Relaxed point defects in SrLaTeBi (F-43m)

Each is one defect in a periodic cell, named by the atoms that it adds and removes. Nearby atoms may have rearranged, and its site needn't be the most stable one. Unless it was free, the lattice is the bulk crystal's, which may come from another functional.

One Te vacancy (Bi16La16Sr16Te15, net moment 1 μB), relaxed in r2SCAN+rVV10:
63
Lattice="0 13.3282 0 -13.3282 0 0 -13.3282 13.3282 13.3282" pbc="T T T"
Bi -8.279 1.623 1.623
La -5.036 1.626 1.626
La -14.947 5.044 1.643
Bi -11.705 5.049 1.623
La -11.702 8.292 1.626
Bi -1.625 8.306 1.593
La -8.284 11.71 1.643
Bi -5.022 11.703 1.593
Te -15.023 1.697 1.697
Sr -11.634 1.694 1.694
Sr -8.343 4.985 1.69
Te -4.95 4.956 1.702
Sr -4.985 8.343 1.68
Te -8.372 8.378 1.702
Sr -15.008 11.648 1.734
Te -11.631 11.633 1.697
Te -15.031 4.962 4.962
Sr -11.638 4.985 4.985
Bi -8.286 5.042 5.042
La -5.045 5.041 5.041
Sr -15.014 8.341 4.972
La -8.287 8.283 5.041
Bi -5.04 8.288 5.036
Te -11.626 8.378 4.956
Te -8.367 11.626 4.962
Sr -4.987 11.643 4.972
Bi -14.948 11.708 5.036
La -11.685 11.71 5.044
Te -18.278 15.03 4.956
La -14.947 14.972 5.044
Bi -11.705 14.951 5.049
Sr -8.343 15.018 4.985
La -14.963 11.693 8.199
La -18.376 8.28 8.28
Sr -11.649 8.343 8.343
Bi -8.292 8.288 8.288
Sr -8.356 11.643 8.341
Bi -11.735 11.703 8.306
Bi -14.954 14.922 8.306
Sr -18.313 15.008 8.343
La -11.702 14.954 8.292
Sr -15.014 18.3 8.341
Bi -18.368 18.365 8.288
La -8.287 18.369 8.283
Te -15.039 8.383 8.383
Te -18.273 11.618 8.383
Te -21.7 15.03 8.378
Te -11.626 18.284 8.378
Sr -24.922 11.648 11.648
Te -24.959 15.025 11.633
Sr -15.008 15.062 11.648
Te -21.695 18.29 11.626
Sr -18.315 18.3 11.643
Sr -21.684 21.669 11.643
Te -18.273 21.711 11.618
Bi -21.62 11.708 11.708
La -18.458 11.693 11.693
Bi -18.35 14.922 11.703
La -21.612 14.972 11.71
La -25.013 18.372 11.71
Bi -14.948 18.364 11.708
La -14.963 21.527 11.693
Bi -11.735 21.634 11.703
